Relaxed structures from a DFT study of these cases:
- a 2-atom Co cluster on Ag(111)
- a single Co adatom on Ag(111)
- a 3-atom Co cluster on Ag(111)
- a 4-atom Co cluster on Ag(111)
- a 5-atom Co cluster on Ag(111)
- a 6-atom Co cluster on Ag(111)

They can include metastable forms and reference structures, such as a clean host or a free molecule. Learned potentials proposed many of the starting structures, and made any amorphous part.

A slab (Ag64Co4, net moment 8.7 μB), relaxed in r2SCAN+rVV10 with the first 32 atoms held:
68
Lattice="11.5315 0 0 5.7657 9.9866 0 0 0 25.6" pbc="T T F"
Ag 1.441 0.832 2
Ag 4.324 0.832 2
Ag 7.207 0.832 2
Ag 10.09 0.832 2
Ag 2.883 3.329 2
Ag 5.766 3.329 2
Ag 8.649 3.329 2
Ag 11.532 3.329 2
Ag 4.324 5.826 2
Ag 7.207 5.826 2
Ag 10.09 5.826 2
Ag 12.973 5.826 2
Ag 5.766 8.322 2
Ag 8.649 8.322 2
Ag 11.532 8.322 2
Ag 14.414 8.322 2
Ag 2.883 1.664 4.354
Ag 5.766 1.664 4.354
Ag 8.649 1.664 4.354
Ag 11.532 1.664 4.354
Ag 4.324 4.161 4.354
Ag 7.207 4.161 4.354
Ag 10.09 4.161 4.354
Ag 12.973 4.161 4.354
Ag 5.766 6.658 4.354
Ag 8.649 6.658 4.354
Ag 11.532 6.658 4.354
Ag 14.414 6.658 4.354
Ag 7.207 9.154 4.354
Ag 10.09 9.154 4.354
Ag 12.973 9.154 4.354
Ag 15.856 9.154 4.354
Ag 7.19 2.488 6.649
Ag 8.656 0.004 6.69
Ag 11.521 0.001 6.689
Ag 1.452 2.488 6.654
Ag 4.321 2.503 6.677
Ag 10.088 2.489 6.661
Ag 5.775 4.997 6.69
Ag 8.647 4.996 6.661
Ag 11.534 4.992 6.665
Ag 14.404 4.998 6.69
Ag 4.323 7.488 6.681
Ag 7.207 7.475 6.692
Ag 10.09 7.505 6.652
Ag 12.972 7.479 6.687
Ag 8.64 9.983 6.676
Ag 11.536 9.983 6.676
Ag 8.573 3.291 8.932
Ag 11.592 3.281 8.946
Ag 10.096 5.908 8.945
Ag 1.441 0.815 9.027
Ag 4.32 0.831 9.002
Ag 7.203 0.819 9.027
Ag 2.888 3.332 9.028
Ag 5.746 3.327 9.025
Ag 4.324 5.826 9.013
Ag 5.763 8.31 9.015
Ag 8.637 8.331 9.023
Ag 11.542 8.337 9.024
Ag 14.418 8.317 9.014
Ag 10.089 0.821 9.094
Ag 7.213 5.813 9.101
Ag 12.971 5.829 9.087
Co 10.052 2.762 11.012
Co 11.341 4.848 11.023
Co 8.924 4.851 11.034
Co 10.154 4.233 12.861

A slab (Ag64Co4, net moment 8 μB), relaxed in RPBE with the first 32 atoms held:
68
Lattice="11.9102 0 0 5.9551 10.3145 0 0 0 26.4407" pbc="T T F"
Ag 1.488 0.859 2.066
Ag 4.466 0.859 2.066
Ag 7.444 0.859 2.066
Ag 10.421 0.859 2.066
Ag 2.978 3.438 2.066
Ag 5.955 3.438 2.066
Ag 8.933 3.438 2.066
Ag 11.911 3.438 2.066
Ag 4.466 6.017 2.066
Ag 7.444 6.017 2.066
Ag 10.421 6.017 2.066
Ag 13.399 6.017 2.066
Ag 5.955 8.595 2.066
Ag 8.933 8.595 2.066
Ag 11.911 8.595 2.066
Ag 14.887 8.595 2.066
Ag 2.978 1.719 4.497
Ag 5.955 1.719 4.497
Ag 8.933 1.719 4.497
Ag 11.911 1.719 4.497
Ag 4.466 4.298 4.497
Ag 7.444 4.298 4.497
Ag 10.421 4.298 4.497
Ag 13.399 4.298 4.497
Ag 5.955 6.877 4.497
Ag 8.933 6.877 4.497
Ag 11.911 6.877 4.497
Ag 14.887 6.877 4.497
Ag 7.444 9.455 4.497
Ag 10.421 9.455 4.497
Ag 13.399 9.455 4.497
Ag 16.377 9.455 4.497
Ag 2.984 0.03 6.849
Ag 7.42 7.715 6.849
Ag 5.948 0 6.897
Ag 8.934 0.003 6.897
Ag 1.486 2.559 6.91
Ag 4.457 2.583 6.894
Ag 7.436 2.583 6.887
Ag 10.42 2.576 6.897
Ag 5.947 5.163 6.894
Ag 8.929 5.163 6.897
Ag 11.908 5.155 6.907
Ag 14.859 5.173 6.902
Ag 4.482 7.748 6.91
Ag 10.451 7.718 6.851
Ag 13.399 7.739 6.907
Ag 5.974 10.303 6.922
Ag 8.925 8.599 9.059
Ag 10.446 0.845 9.316
Ag 7.456 0.88 9.304
Ag 5.936 3.448 9.29
Ag 8.921 3.417 9.304
Ag 11.918 3.418 9.308
Ag 2.957 3.464 9.299
Ag 10.387 5.933 9.331
Ag 4.434 6.022 9.299
Ag 14.91 8.598 9.308
Ag 11.966 8.666 9.331
Ag 1.509 0.849 9.424
Ag 4.478 0.908 9.367
Ag 7.408 5.981 9.368
Ag 13.328 6.058 9.409
Ag 5.975 8.583 9.425
Co 8.854 7.19 11.34
Co 10.112 9.365 11.34
Co 7.867 9.213 11.409
Co 11.096 7.346 11.47

A slab (Ag64Co4, net moment 8.2 μB), relaxed in RPBE with the first 32 atoms held:
68
Lattice="11.9102 0 0 5.9551 10.3145 0 0 0 26.4407" pbc="T T F"
Ag 1.488 0.859 2.066
Ag 4.466 0.859 2.066
Ag 7.444 0.859 2.066
Ag 10.421 0.859 2.066
Ag 2.978 3.438 2.066
Ag 5.955 3.438 2.066
Ag 8.933 3.438 2.066
Ag 11.911 3.438 2.066
Ag 4.466 6.017 2.066
Ag 7.444 6.017 2.066
Ag 10.421 6.017 2.066
Ag 13.399 6.017 2.066
Ag 5.955 8.595 2.066
Ag 8.933 8.595 2.066
Ag 11.911 8.595 2.066
Ag 14.887 8.595 2.066
Ag 2.978 1.719 4.497
Ag 5.955 1.719 4.497
Ag 8.933 1.719 4.497
Ag 11.911 1.719 4.497
Ag 4.466 4.298 4.497
Ag 7.444 4.298 4.497
Ag 10.421 4.298 4.497
Ag 13.399 4.298 4.497
Ag 5.955 6.877 4.497
Ag 8.933 6.877 4.497
Ag 11.911 6.877 4.497
Ag 14.887 6.877 4.497
Ag 7.444 9.455 4.497
Ag 10.421 9.455 4.497
Ag 13.399 9.455 4.497
Ag 16.377 9.455 4.497
Ag 5.962 0.005 6.884
Ag 8.927 0.005 6.884
Ag 4.47 2.58 6.889
Ag 7.444 2.564 6.907
Ag 10.419 2.58 6.889
Ag 13.399 2.587 6.894
Ag 2.985 5.16 6.885
Ag 5.943 5.164 6.907
Ag 8.945 5.164 6.907
Ag 11.903 5.159 6.884
Ag 4.468 7.727 6.883
Ag 7.444 7.732 6.889
Ag 10.42 7.728 6.884
Ag 13.399 7.735 6.873
Ag 8.941 10.31 6.894
Ag 17.858 10.31 6.894
Ag 1.489 0.859 9.291
Ag 4.465 0.876 9.308
Ag 10.423 0.875 9.308
Ag 2.992 3.428 9.308
Ag 5.961 3.441 9.302
Ag 8.927 3.441 9.302
Ag 11.896 3.427 9.307
Ag 13.398 5.931 9.255
Ag 7.444 6.01 9.302
Ag 5.971 8.588 9.307
Ag 8.918 8.587 9.308
Ag 11.838 8.638 9.253
Ag 14.961 8.636 9.25
Ag 7.445 0.837 9.415
Ag 4.447 6.028 9.415
Ag 10.441 6.027 9.412
Co 12.212 7.054 11.392
Co 14.583 7.057 11.392
Co 13.403 9.105 11.39
Co 13.396 7.738 13.209

A slab (Ag64Co5, net moment 10.4 μB), relaxed in r2SCAN+rVV10 with the first 32 atoms held:
69
Lattice="11.5315 0 0 5.7657 9.9866 0 0 0 25.6" pbc="T T F"
Ag 1.441 0.832 2
Ag 4.324 0.832 2
Ag 7.207 0.832 2
Ag 10.09 0.832 2
Ag 2.883 3.329 2
Ag 5.766 3.329 2
Ag 8.649 3.329 2
Ag 11.532 3.329 2
Ag 4.324 5.826 2
Ag 7.207 5.826 2
Ag 10.09 5.826 2
Ag 12.973 5.826 2
Ag 5.766 8.322 2
Ag 8.649 8.322 2
Ag 11.532 8.322 2
Ag 14.414 8.322 2
Ag 2.883 1.664 4.354
Ag 5.766 1.664 4.354
Ag 8.649 1.664 4.354
Ag 11.532 1.664 4.354
Ag 4.324 4.161 4.354
Ag 7.207 4.161 4.354
Ag 10.09 4.161 4.354
Ag 12.973 4.161 4.354
Ag 5.766 6.658 4.354
Ag 8.649 6.658 4.354
Ag 11.532 6.658 4.354
Ag 14.414 6.658 4.354
Ag 7.207 9.154 4.354
Ag 10.09 9.154 4.354
Ag 12.973 9.154 4.354
Ag 15.856 9.154 4.354
Ag 2.918 4.978 6.637
Ag 11.5 4.974 6.631
Ag 12.975 7.521 6.638
Ag 2.885 0.005 6.699
Ag 5.768 0.004 6.695
Ag 8.642 0.02 6.681
Ag 11.53 0.007 6.687
Ag 4.332 2.494 6.69
Ag 7.19 2.488 6.719
Ag 10.087 2.502 6.697
Ag 12.968 2.51 6.694
Ag 5.78 4.981 6.683
Ag 8.654 4.992 6.696
Ag 4.332 7.496 6.661
Ag 7.208 7.489 6.687
Ag 10.094 7.483 6.688
Ag 12.954 5.805 8.782
Ag 1.435 0.843 9.036
Ag 10.086 0.851 9.038
Ag 2.881 3.266 9.022
Ag 8.625 3.321 9.034
Ag 7.231 5.821 9.036
Ag 4.398 5.889 8.995
Ag 8.646 8.319 9.033
Ag 11.476 8.338 9.028
Ag 5.798 8.351 9.029
Ag 14.485 8.351 8.982
Ag 4.337 0.833 9.055
Ag 7.206 0.811 9.126
Ag 5.739 3.346 9.123
Ag 11.507 3.329 9.108
Ag 10.088 5.814 9.097
Co 13.07 4.49 11.045
Co 14.203 6.556 11.016
Co 3.891 4.483 11.098
Co 11.864 6.553 11.061
Co 13.031 8.646 11.092

A slab (Ag64Co5, net moment 10.4 μB), relaxed in r2SCAN+rVV10 with the first 32 atoms held:
69
Lattice="11.5315 0 0 5.7657 9.9866 0 0 0 25.6" pbc="T T F"
Ag 1.441 0.832 2
Ag 4.324 0.832 2
Ag 7.207 0.832 2
Ag 10.09 0.832 2
Ag 2.883 3.329 2
Ag 5.766 3.329 2
Ag 8.649 3.329 2
Ag 11.532 3.329 2
Ag 4.324 5.826 2
Ag 7.207 5.826 2
Ag 10.09 5.826 2
Ag 12.973 5.826 2
Ag 5.766 8.322 2
Ag 8.649 8.322 2
Ag 11.532 8.322 2
Ag 14.414 8.322 2
Ag 2.883 1.664 4.354
Ag 5.766 1.664 4.354
Ag 8.649 1.664 4.354
Ag 11.532 1.664 4.354
Ag 4.324 4.161 4.354
Ag 7.207 4.161 4.354
Ag 10.09 4.161 4.354
Ag 12.973 4.161 4.354
Ag 5.766 6.658 4.354
Ag 8.649 6.658 4.354
Ag 11.532 6.658 4.354
Ag 14.414 6.658 4.354
Ag 7.207 9.154 4.354
Ag 10.09 9.154 4.354
Ag 12.973 9.154 4.354
Ag 15.856 9.154 4.354
Ag 5.748 4.982 6.641
Ag 8.686 4.974 6.63
Ag 7.208 7.522 6.631
Ag 5.782 0.012 6.701
Ag 11.525 0.004 6.679
Ag 4.316 2.486 6.667
Ag 7.211 2.501 6.687
Ag 10.093 2.484 6.677
Ag 12.966 2.494 6.676
Ag 11.529 5.006 6.694
Ag 14.404 4.992 6.668
Ag 10.093 7.489 6.705
Ag 12.989 7.499 6.702
Ag 15.857 7.496 6.684
Ag 8.656 9.973 6.693
Ag 14.405 9.984 6.723
Ag 7.244 5.832 8.788
Ag 1.452 0.839 9.025
Ag 4.322 0.813 9.031
Ag 2.847 3.318 9.016
Ag 5.677 3.305 8.999
Ag 8.72 3.306 9.021
Ag 11.536 3.338 9.027
Ag 4.272 5.779 8.99
Ag 12.966 5.84 9.034
Ag 11.556 8.341 9.026
Ag 5.792 8.382 9.022
Ag 10.094 0.826 9.055
Ag 7.212 0.871 9.122
Ag 10.111 5.844 9.114
Ag 8.662 8.322 9.1
Ag 14.443 8.315 9.126
Co 5.973 5.132 11.031
Co 7.155 3.044 11.1
Co 8.326 5.076 11.056
Co 4.754 7.192 11.098
Co 7.144 7.151 11.066

A slab (Ag64Co5, net moment 10.4 μB), relaxed in r2SCAN+rVV10 with the first 32 atoms held:
69
Lattice="11.5315 0 0 5.7657 9.9866 0 0 0 25.6" pbc="T T F"
Ag 1.441 0.832 2
Ag 4.324 0.832 2
Ag 7.207 0.832 2
Ag 10.09 0.832 2
Ag 2.883 3.329 2
Ag 5.766 3.329 2
Ag 8.649 3.329 2
Ag 11.532 3.329 2
Ag 4.324 5.826 2
Ag 7.207 5.826 2
Ag 10.09 5.826 2
Ag 12.973 5.826 2
Ag 5.766 8.322 2
Ag 8.649 8.322 2
Ag 11.532 8.322 2
Ag 14.414 8.322 2
Ag 2.883 1.664 4.354
Ag 5.766 1.664 4.354
Ag 8.649 1.664 4.354
Ag 11.532 1.664 4.354
Ag 4.324 4.161 4.354
Ag 7.207 4.161 4.354
Ag 10.09 4.161 4.354
Ag 12.973 4.161 4.354
Ag 5.766 6.658 4.354
Ag 8.649 6.658 4.354
Ag 11.532 6.658 4.354
Ag 14.414 6.658 4.354
Ag 7.207 9.154 4.354
Ag 10.09 9.154 4.354
Ag 12.973 9.154 4.354
Ag 15.856 9.154 4.354
Ag 2.888 0.033 6.633
Ag 7.177 7.472 6.63
Ag 10.117 7.474 6.633
Ag 5.769 0.006 6.671
Ag 8.653 0.002 6.692
Ag 1.441 2.479 6.703
Ag 4.319 2.506 6.678
Ag 7.208 2.502 6.684
Ag 10.09 2.498 6.693
Ag 5.754 4.998 6.682
Ag 8.643 4.997 6.678
Ag 11.543 4.984 6.682
Ag 14.395 5.003 6.694
Ag 4.332 7.499 6.697
Ag 12.979 7.484 6.689
Ag 5.785 9.977 6.715
Ag 8.63 8.327 8.779
Ag 10.117 0.821 9.038
Ag 4.341 0.878 9.036
Ag 7.224 0.856 9.029
Ag 2.872 3.347 9.024
Ag 5.756 3.338 9.013
Ag 8.646 3.328 9.037
Ag 11.548 3.307 9.036
Ag 4.292 5.826 9.025
Ag 10.098 5.754 8.991
Ag 14.425 8.325 9.036
Ag 11.581 8.383 9.001
Ag 1.473 0.819 9.137
Ag 7.165 5.803 9.053
Ag 12.932 5.851 9.129
Ag 5.759 8.301 9.114
Co 8.681 6.821 10.953
Co 9.858 9.095 10.979
Co 10.98 7.013 11.142
Co 7.513 8.839 11.094
Co 9.243 7.899 12.825

A slab (Ag64Co5, net moment 10.3 μB), relaxed in r2SCAN+rVV10 with the first 32 atoms held:
69
Lattice="11.5315 0 0 5.7657 9.9866 0 0 0 25.6" pbc="T T F"
Ag 1.441 0.832 2
Ag 4.324 0.832 2
Ag 7.207 0.832 2
Ag 10.09 0.832 2
Ag 2.883 3.329 2
Ag 5.766 3.329 2
Ag 8.649 3.329 2
Ag 11.532 3.329 2
Ag 4.324 5.826 2
Ag 7.207 5.826 2
Ag 10.09 5.826 2
Ag 12.973 5.826 2
Ag 5.766 8.322 2
Ag 8.649 8.322 2
Ag 11.532 8.322 2
Ag 14.414 8.322 2
Ag 2.883 1.664 4.354
Ag 5.766 1.664 4.354
Ag 8.649 1.664 4.354
Ag 11.532 1.664 4.354
Ag 4.324 4.161 4.354
Ag 7.207 4.161 4.354
Ag 10.09 4.161 4.354
Ag 12.973 4.161 4.354
Ag 5.766 6.658 4.354
Ag 8.649 6.658 4.354
Ag 11.532 6.658 4.354
Ag 14.414 6.658 4.354
Ag 7.207 9.154 4.354
Ag 10.09 9.154 4.354
Ag 12.973 9.154 4.354
Ag 15.856 9.154 4.354
Ag 5.765 0.03 6.636
Ag 10.068 7.473 6.642
Ag 12.997 7.475 6.638
Ag 0 0.001 6.684
Ag 2.888 0.006 6.692
Ag 8.644 0.004 6.693
Ag 4.321 2.481 6.697
Ag 7.21 2.48 6.697
Ag 10.101 2.509 6.699
Ag 12.961 2.51 6.699
Ag 2.89 4.985 6.674
Ag 5.765 4.982 6.687
Ag 8.641 4.984 6.674
Ag 11.531 4.997 6.684
Ag 4.327 7.487 6.675
Ag 7.207 7.487 6.675
Ag 11.536 8.338 8.805
Ag 1.434 0.849 9.021
Ag 10.099 0.848 9.021
Ag 2.893 3.312 9.03
Ag 5.763 3.307 9.038
Ag 8.634 3.305 9.029
Ag 4.338 5.824 9.034
Ag 7.191 5.822 9.03
Ag 10.023 5.78 9.017
Ag 13.035 5.792 9.01
Ag 5.77 8.332 9.009
Ag 8.61 8.333 9.03
Ag 14.466 8.333 9.032
Ag 4.32 0.822 9.124
Ag 7.207 0.813 9.117
Ag 11.53 3.364 9.114
Co 10.236 7.612 10.96
Co 12.889 7.617 10.987
Co 11.562 9.602 11.126
Co 11.544 5.726 11.166
Co 11.53 7.855 12.773

A slab (Ag64Co5, net moment 9.6 μB), relaxed in RPBE with the first 32 atoms held:
69
Lattice="11.9102 0 0 5.9551 10.3145 0 0 0 26.4407" pbc="T T F"
Ag 1.488 0.859 2.066
Ag 4.466 0.859 2.066
Ag 7.444 0.859 2.066
Ag 10.421 0.859 2.066
Ag 2.978 3.438 2.066
Ag 5.955 3.438 2.066
Ag 8.933 3.438 2.066
Ag 11.911 3.438 2.066
Ag 4.466 6.017 2.066
Ag 7.444 6.017 2.066
Ag 10.421 6.017 2.066
Ag 13.399 6.017 2.066
Ag 5.955 8.595 2.066
Ag 8.933 8.595 2.066
Ag 11.911 8.595 2.066
Ag 14.887 8.595 2.066
Ag 2.978 1.719 4.497
Ag 5.955 1.719 4.497
Ag 8.933 1.719 4.497
Ag 11.911 1.719 4.497
Ag 4.466 4.298 4.497
Ag 7.444 4.298 4.497
Ag 10.421 4.298 4.497
Ag 13.399 4.298 4.497
Ag 5.955 6.877 4.497
Ag 8.933 6.877 4.497
Ag 11.911 6.877 4.497
Ag 14.887 6.877 4.497
Ag 7.444 9.455 4.497
Ag 10.421 9.455 4.497
Ag 13.399 9.455 4.497
Ag 16.377 9.455 4.497
Ag 3.011 5.142 6.844
Ag 11.88 5.14 6.844
Ag 13.403 7.773 6.845
Ag 2.976 -0.001 6.901
Ag 8.925 0.013 6.9
Ag 11.904 0.005 6.888
Ag 4.463 2.58 6.908
Ag 7.418 2.563 6.938
Ag 10.421 2.588 6.907
Ag 13.394 2.593 6.907
Ag 5.963 5.143 6.9
Ag 8.941 5.152 6.906
Ag 7.446 7.728 6.889
Ag 10.433 7.724 6.909
Ag 16.374 7.735 6.884
Ag 11.91 10.31 6.91
Ag 13.389 6.011 9.046
Ag 1.476 0.86 9.307
Ag 4.468 0.86 9.317
Ag 10.422 0.886 9.306
Ag 2.956 3.369 9.343
Ag 8.899 3.419 9.313
Ag 7.467 6.004 9.306
Ag 4.542 6.076 9.306
Ag 5.993 8.617 9.292
Ag 8.928 8.584 9.307
Ag 11.842 8.61 9.348
Ag 14.976 8.63 9.309
Ag 7.435 0.804 9.425
Ag 11.89 3.444 9.416
Ag 5.902 3.458 9.428
Ag 10.416 5.996 9.415
Co 14.656 6.731 11.342
Co 13.472 4.683 11.361
Co 12.286 6.731 11.362
Co 3.845 4.721 11.461
Co 13.458 8.684 11.469

A slab (Ag64Co5, net moment 9.5 μB), relaxed in RPBE with the first 32 atoms held:
69
Lattice="11.9102 0 0 5.9551 10.3145 0 0 0 26.4407" pbc="T T F"
Ag 1.488 0.859 2.066
Ag 4.466 0.859 2.066
Ag 7.444 0.859 2.066
Ag 10.421 0.859 2.066
Ag 2.978 3.438 2.066
Ag 5.955 3.438 2.066
Ag 8.933 3.438 2.066
Ag 11.911 3.438 2.066
Ag 4.466 6.017 2.066
Ag 7.444 6.017 2.066
Ag 10.421 6.017 2.066
Ag 13.399 6.017 2.066
Ag 5.955 8.595 2.066
Ag 8.933 8.595 2.066
Ag 11.911 8.595 2.066
Ag 14.887 8.595 2.066
Ag 2.978 1.719 4.497
Ag 5.955 1.719 4.497
Ag 8.933 1.719 4.497
Ag 11.911 1.719 4.497
Ag 4.466 4.298 4.497
Ag 7.444 4.298 4.497
Ag 10.421 4.298 4.497
Ag 13.399 4.298 4.497
Ag 5.955 6.877 4.497
Ag 8.933 6.877 4.497
Ag 11.911 6.877 4.497
Ag 14.887 6.877 4.497
Ag 7.444 9.455 4.497
Ag 10.421 9.455 4.497
Ag 13.399 9.455 4.497
Ag 16.377 9.455 4.497
Ag 2.983 0.013 6.856
Ag 8.945 0.001 6.897
Ag 1.486 2.561 6.904
Ag 4.454 2.591 6.862
Ag 7.439 2.576 6.886
Ag 10.428 2.562 6.895
Ag 5.938 5.16 6.859
Ag 8.941 5.152 6.881
Ag 11.89 5.163 6.91
Ag 14.86 5.181 6.893
Ag 7.438 7.726 6.865
Ag 10.443 7.723 6.878
Ag 4.49 7.753 6.919
Ag 13.382 7.756 6.921
Ag 5.984 10.294 6.933
Ag 11.912 10.302 6.895
Ag 8.946 8.605 9.146
Ag 7.381 5.922 9.243
Ag 10.474 0.823 9.329
Ag 7.464 0.859 9.303
Ag 4.497 0.963 9.255
Ag 5.944 3.439 9.279
Ag 8.937 3.401 9.295
Ag 11.905 3.438 9.299
Ag 2.959 3.481 9.293
Ag 4.436 6.02 9.302
Ag 13.338 6.054 9.336
Ag 14.895 8.598 9.305
Ag 1.535 0.894 9.412
Ag 10.356 5.975 9.402
Ag 5.995 8.539 9.492
Ag 11.9 8.659 9.468
Co 8.172 7.242 11.373
Co 9.915 9.843 11.393
Co 10.37 7.661 11.494
Co 7.695 9.44 11.464
Co 8.99 8.561 13.178

A slab (Ag64Co6, net moment 12.1 μB), relaxed in r2SCAN+rVV10 with the first 32 atoms held:
70
Lattice="11.5315 0 0 5.7657 9.9866 0 0 0 25.6" pbc="T T F"
Ag 1.441 0.832 2
Ag 4.324 0.832 2
Ag 7.207 0.832 2
Ag 10.09 0.832 2
Ag 2.883 3.329 2
Ag 5.766 3.329 2
Ag 8.649 3.329 2
Ag 11.532 3.329 2
Ag 4.324 5.826 2
Ag 7.207 5.826 2
Ag 10.09 5.826 2
Ag 12.973 5.826 2
Ag 5.766 8.322 2
Ag 8.649 8.322 2
Ag 11.532 8.322 2
Ag 14.414 8.322 2
Ag 2.883 1.664 4.354
Ag 5.766 1.664 4.354
Ag 8.649 1.664 4.354
Ag 11.532 1.664 4.354
Ag 4.324 4.161 4.354
Ag 7.207 4.161 4.354
Ag 10.09 4.161 4.354
Ag 12.973 4.161 4.354
Ag 5.766 6.658 4.354
Ag 8.649 6.658 4.354
Ag 11.532 6.658 4.354
Ag 14.414 6.658 4.354
Ag 7.207 9.154 4.354
Ag 10.09 9.154 4.354
Ag 12.973 9.154 4.354
Ag 15.856 9.154 4.354
Ag 8.649 0.034 6.632
Ag 4.355 7.473 6.632
Ag 12.943 7.473 6.632
Ag 5.768 -0.001 6.675
Ag 4.329 2.499 6.69
Ag 7.215 2.51 6.692
Ag 10.084 2.509 6.693
Ag 12.969 2.499 6.69
Ag 2.883 4.995 6.675
Ag 5.781 4.993 6.692
Ag 8.649 4.993 6.745
Ag 11.517 4.993 6.692
Ag 7.215 7.478 6.694
Ag 10.082 7.477 6.692
Ag 5.764 9.986 6.677
Ag 8.649 9.982 6.69
Ag 14.415 8.322 8.782
Ag 1.456 0.841 9.032
Ag 4.31 0.841 9.032
Ag 7.147 0.858 9.02
Ag 10.15 0.857 9.025
Ag 2.884 3.312 9.032
Ag 4.316 5.76 9.02
Ag 12.982 5.759 9.019
Ag 5.818 8.361 9.025
Ag 11.479 8.363 9.019
Ag 5.776 3.334 9.053
Ag 8.649 3.312 9.13
Ag 11.522 3.334 9.053
Ag 7.193 5.834 9.131
Ag 10.105 5.834 9.132
Ag 8.648 8.311 9.054
Co 14.409 6.968 11.049
Co 13.24 8.993 11.049
Co 8.642 1.043 11.118
Co 5.225 6.962 11.118
Co 12.061 6.963 11.112
Co 15.575 8.992 11.051

A slab (Ag64Co6, net moment 12.4 μB), relaxed in r2SCAN+rVV10 with the first 32 atoms held:
70
Lattice="11.5315 0 0 5.7657 9.9866 0 0 0 25.6" pbc="T T F"
Ag 1.441 0.832 2
Ag 4.324 0.832 2
Ag 7.207 0.832 2
Ag 10.09 0.832 2
Ag 2.883 3.329 2
Ag 5.766 3.329 2
Ag 8.649 3.329 2
Ag 11.532 3.329 2
Ag 4.324 5.826 2
Ag 7.207 5.826 2
Ag 10.09 5.826 2
Ag 12.973 5.826 2
Ag 5.766 8.322 2
Ag 8.649 8.322 2
Ag 11.532 8.322 2
Ag 14.414 8.322 2
Ag 2.883 1.664 4.354
Ag 5.766 1.664 4.354
Ag 8.649 1.664 4.354
Ag 11.532 1.664 4.354
Ag 4.324 4.161 4.354
Ag 7.207 4.161 4.354
Ag 10.09 4.161 4.354
Ag 12.973 4.161 4.354
Ag 5.766 6.658 4.354
Ag 8.649 6.658 4.354
Ag 11.532 6.658 4.354
Ag 14.414 6.658 4.354
Ag 7.207 9.154 4.354
Ag 10.09 9.154 4.354
Ag 12.973 9.154 4.354
Ag 15.856 9.154 4.354
Ag 7.19 2.472 6.621
Ag 10.132 2.479 6.649
Ag 5.737 4.969 6.643
Ag 8.672 5.008 6.603
Ag 7.197 7.536 6.637
Ag 8.659 0.003 6.699
Ag 11.514 0.007 6.724
Ag 1.451 2.509 6.718
Ag 4.304 2.483 6.684
Ag 11.532 4.992 6.698
Ag 14.408 4.988 6.696
Ag 4.334 7.484 6.704
Ag 10.078 7.497 6.698
Ag 12.976 7.488 6.703
Ag 8.634 9.977 6.701
Ag 11.532 9.983 6.691
Ag 8.645 3.325 8.797
Ag 7.208 5.851 8.79
Ag 1.429 0.848 9.042
Ag 4.293 0.797 9.036
Ag 5.792 3.209 8.989
Ag 4.283 5.849 9.043
Ag 11.523 8.318 9.037
Ag 7.195 0.774 9.057
Ag 2.925 3.334 9.121
Ag 11.541 3.338 9.121
Ag 12.976 5.814 9.052
Ag 10.145 5.858 9.056
Ag 8.627 8.308 9.138
Ag 14.424 8.33 9.052
Ag 5.76 8.353 9.123
Ag 10.062 0.865 9.152
Co 9.611 4.17 11.034
Co 7.24 4.287 11.034
Co 6.053 6.384 11.035
Co 8.307 2.151 11.061
Co 4.876 4.342 11.108
Co 8.422 6.286 11.086

A slab (Ag64Co6, net moment 12.2 μB), relaxed in r2SCAN+rVV10 with the first 32 atoms held:
70
Lattice="11.5315 0 0 5.7657 9.9866 0 0 0 25.6" pbc="T T F"
Ag 1.441 0.832 2
Ag 4.324 0.832 2
Ag 7.207 0.832 2
Ag 10.09 0.832 2
Ag 2.883 3.329 2
Ag 5.766 3.329 2
Ag 8.649 3.329 2
Ag 11.532 3.329 2
Ag 4.324 5.826 2
Ag 7.207 5.826 2
Ag 10.09 5.826 2
Ag 12.973 5.826 2
Ag 5.766 8.322 2
Ag 8.649 8.322 2
Ag 11.532 8.322 2
Ag 14.414 8.322 2
Ag 2.883 1.664 4.354
Ag 5.766 1.664 4.354
Ag 8.649 1.664 4.354
Ag 11.532 1.664 4.354
Ag 4.324 4.161 4.354
Ag 7.207 4.161 4.354
Ag 10.09 4.161 4.354
Ag 12.973 4.161 4.354
Ag 5.766 6.658 4.354
Ag 8.649 6.658 4.354
Ag 11.532 6.658 4.354
Ag 14.414 6.658 4.354
Ag 7.207 9.154 4.354
Ag 10.09 9.154 4.354
Ag 12.973 9.154 4.354
Ag 15.856 9.154 4.354
Ag 5.764 0.032 6.632
Ag 10.066 7.475 6.639
Ag 13 7.472 6.633
Ag 8.651 0 6.661
Ag 1.441 2.496 6.697
Ag 4.325 2.501 6.699
Ag 7.197 2.527 6.672
Ag 10.085 2.496 6.69
Ag 2.885 4.992 6.7
Ag 5.749 4.983 6.72
Ag 8.649 5 6.693
Ag 11.527 5 6.693
Ag 4.345 7.466 6.671
Ag 7.214 7.485 6.693
Ag 5.763 9.982 6.689
Ag 8.652 9.977 6.692
Ag 11.531 8.323 8.795
Ag 1.433 0.82 9.035
Ag 10.101 0.837 9.04
Ag 4.266 0.855 9.033
Ag 7.262 0.905 8.956
Ag 2.881 3.328 9.05
Ag 11.518 3.325 9.034
Ag 8.648 3.353 9.033
Ag 7.181 5.809 9.035
Ag 12.962 5.764 9.04
Ag 5.788 8.308 9.031
Ag 14.504 8.331 8.958
Ag 5.754 3.306 9.14
Ag 4.3 5.824 9.132
Ag 10.064 5.822 9.091
Ag 8.636 8.298 9.093
Co 12.969 9.158 10.892
Co 11.532 6.925 11.025
Co 10.32 9.043 11.024
Co 5.812 0.98 11.156
Co 13.834 7.05 11.16
Co 11.849 8.509 12.61
